Relaxed point defects in GeMnCoNi (F-43m)

Each is one defect in a periodic cell, named by the atoms that it adds and removes. Nearby atoms may have rearranged, and its site needn't be the most stable one. Unless it was free, the lattice is the bulk crystal's, which may come from another functional.

One Co vacancy (Co15Ge16Mn16Ni16, net moment 92.4 μB), relaxed in r2SCAN:
63
Lattice="-5.781 5.781 -5.781 5.781 5.781 -5.781 5.781 -5.781 -5.781" pbc="T T T"
Co 4.351 4.351 -15.894
Mn 2.898 2.898 -14.455
Co 4.32 1.442 -12.992
Co 1.442 4.32 -12.992
Ni 4.353 4.353 -13.024
Mn 5.784 2.898 -11.57
Ge 8.668 2.892 -11.564
Mn 2.898 5.784 -11.57
Ge 5.779 5.779 -11.558
Ge 2.892 8.668 -11.564
Ge 0.015 0.015 -11.547
Mn 2.808 0.083 -11.479
Mn 0.083 2.808 -11.479
Ge 2.876 2.876 -11.547
Co 4.32 -1.43 -10.12
Ni 4.381 1.445 -10.117
Co 7.226 1.445 -10.117
Ni 10.072 1.445 -10.117
Co -1.43 4.32 -10.12
Co 4.32 4.32 -10.113
Ni 1.445 4.381 -10.117
Co 1.445 7.226 -10.117
Ni 1.445 10.072 -10.117
Mn 0.083 0.083 -8.754
Mn 2.808 2.808 -8.754
Mn 2.898 -2.893 -8.664
Ge 2.876 0.015 -8.686
Mn 5.784 -0.008 -8.664
Ge 8.668 -0.002 -8.67
Mn -2.893 2.898 -8.664
Ge 0.015 2.876 -8.686
Ge 5.785 2.892 -8.67
Mn -0.008 5.784 -8.664
Ge 2.892 5.785 -8.67
Mn 5.773 5.773 -8.674
Ge -0.002 8.668 -8.67
Co 4.351 -4.332 -7.211
Ni 4.353 -1.462 -7.209
Co 1.442 -1.43 -7.242
Co -1.43 1.442 -7.242
Ni 1.445 1.445 -7.181
Co 4.32 1.449 -7.242
Ni 7.226 1.445 -7.226
Co 1.449 4.32 -7.242
Ni 4.319 4.319 -7.243
Co -4.332 4.351 -7.211
Ni -1.462 4.353 -7.209
Ni 1.445 7.226 -7.226
Mn 2.898 -0.008 -5.778
Ge 5.779 0.004 -5.783
Mn -0.008 2.898 -5.778
Ge 2.892 2.892 -5.777
Mn 5.773 2.888 -5.789
Ge 0.004 5.779 -5.783
Mn 2.888 5.773 -5.789
Ni 1.445 -1.445 -4.336
Ni -1.445 1.445 -4.336
Co 1.445 1.445 -4.336
Ni 4.336 1.445 -4.336
Ni 1.445 4.336 -4.336
Ge 2.892 -0.002 -2.894
Ge -0.002 2.892 -2.894
Ni 1.445 1.445 -1.49
